Relaxed structures from a DFT study of the aqueous equilibrium [FeCl3(H2O)3] + Cl⁻ ⇌ [FeCl4]⁻ + 3 H2O

They can include metastable forms and fragments. Learned potentials proposed many of the starting structures.

A dissolved species (4 Cl and 1 Fe atoms, charge -1, sextet), relaxed in B3LYP-D4 in a continuum of water:
5
pbc="F F F"
Fe 0 -0.001 0
Cl -1.418 -0.638 1.601
Cl -1.152 0.611 -1.809
Cl 1.214 1.724 0.725
Cl 1.356 -1.696 -0.518

A dissolved species (4 Cl, 1 Fe, 2 H and 1 O atoms, charge -1, sextet), relaxed in B3LYP-D4 in a continuum of water:
8
pbc="F F F"
Fe 0.372 -0.105 -0.707
Cl 2.215 -0.659 0.501
Cl 1.363 -0.145 -2.784
Cl -1.241 -1.647 -1.127
Cl -0.254 2.079 -0.71
O -0.633 -0.146 1.436
H -0.248 0.534 2.013
H -1.574 0.088 1.377

A dissolved species (4 Cl, 1 Fe, 2 H and 1 O atoms, charge -1, sextet), relaxed in B3LYP-D4 in a continuum of water:
8
pbc="F F F"
Fe -0.609 0.527 0.034
Cl -0.099 0.391 -2.175
Cl -1.774 -1.194 0.955
Cl -2.369 2.002 -0.145
Cl 0.737 1.831 1.314
O 1.173 -1.009 0.3
H 1.978 -0.696 -0.144
H 0.963 -1.85 -0.139

A dissolved species (4 Cl, 1 Fe, 2 H and 1 O atoms, charge -1, sextet), relaxed in B3LYP-D4 in a continuum of water:
8
pbc="F F F"
Fe -0.75 0.031 -0.298
Cl -0.374 -1.574 -1.843
Cl 0.054 2.114 -0.75
Cl -2.953 0.463 -0.786
Cl -1.067 -0.659 1.85
O 1.535 -0.322 0.307
H 1.99 0.536 0.28
H 1.564 -0.588 1.241

A dissolved species with 12 outer waters (4 Cl, 1 Fe, 24 H and 12 O atoms, charge -1, sextet), relaxed in B3LYP-D4 in a continuum of water:
41
pbc="F F F"
Fe 4.018 0.976 -0.898
Cl 3.36 0.739 1.213
Cl 2.231 1.099 -2.259
Cl 5.193 2.844 -1.102
Cl 5.285 -0.772 -1.475
O 2.144 -2.43 1.132
H 2.758 -1.681 1.057
H 1.953 -2.699 0.196
O -0.265 -1.095 1.366
H -0.153 -0.194 1.753
H 0.608 -1.553 1.42
O -2.838 2.145 1.956
H -1.903 1.94 2.205
H -3.204 2.664 2.687
O -2.234 2.942 -0.683
H -2.54 2.802 0.239
H -2.437 2.08 -1.123
O -2.837 0.422 -1.662
H -1.974 -0.047 -1.605
H -3.306 0.176 -0.827
O 0.413 2.906 0
H -0.515 2.935 -0.351
H 0.922 2.4 -0.655
O 1.342 -3.109 -1.398
H 0.689 -2.379 -1.482
H 2.004 -2.934 -2.105
O -0.187 1.502 2.227
H 0.365 1.77 2.977
H 0.143 2.02 1.444
O -0.371 -0.86 -1.333
H -0.353 -0.89 -0.339
H 0.32 -0.218 -1.57
O -2.674 -2.276 1.764
H -2.814 -2.435 2.709
H -1.761 -1.896 1.698
O -4.058 -0.08 0.775
H -3.616 -0.872 1.161
H -3.678 0.684 1.263
O 3.245 -2.588 -3.369
H 3.87 -1.984 -2.928
H 2.854 -2.054 -4.079

A dissolved species with 12 outer waters (4 Cl, 1 Fe, 24 H and 12 O atoms, charge -1, sextet), relaxed in B3LYP-D4 in a continuum of water:
41
pbc="F F F"
Fe -0.142 0.691 -4.169
Cl -1.449 1.692 -2.682
Cl -0.807 1.185 -6.224
Cl 1.988 1.38 -3.905
Cl -0.216 -1.523 -3.867
O 1.243 0.6 0.364
H 1.443 1.428 -0.131
H 2.059 0.039 0.338
O -1.741 -0.816 3.148
H -2.405 -0.828 3.853
H -2.237 -0.959 2.292
O 3.257 -1.256 0.227
H 3.358 -1.325 -0.749
H 2.612 -1.966 0.462
O -3.918 1.42 0.254
H -3.121 1.985 0.421
H -4.557 1.68 0.934
O 1.217 -3.048 0.846
H 0.569 -2.54 0.308
H 0.992 -2.808 1.776
O -0.473 -1.29 -0.542
H -0.433 -1.352 -1.512
H 0.103 -0.518 -0.3
O 0.559 -2.287 3.435
H 1.216 -1.643 3.74
H -0.281 -1.771 3.359
O -1.634 2.876 0.675
H -1.113 2.742 -0.133
H -1.135 2.378 1.375
O 3.467 -1.359 -2.565
H 3 -0.593 -2.943
H 2.989 -2.127 -2.915
O -2.895 -1.109 0.744
H -3.285 -0.224 0.547
H -2.069 -1.155 0.206
O -0.218 1.435 2.521
H -0.778 0.677 2.801
H 0.389 1.062 1.837
O 1.734 2.966 -0.988
H 0.972 3.562 -0.912
H 1.742 2.698 -1.924
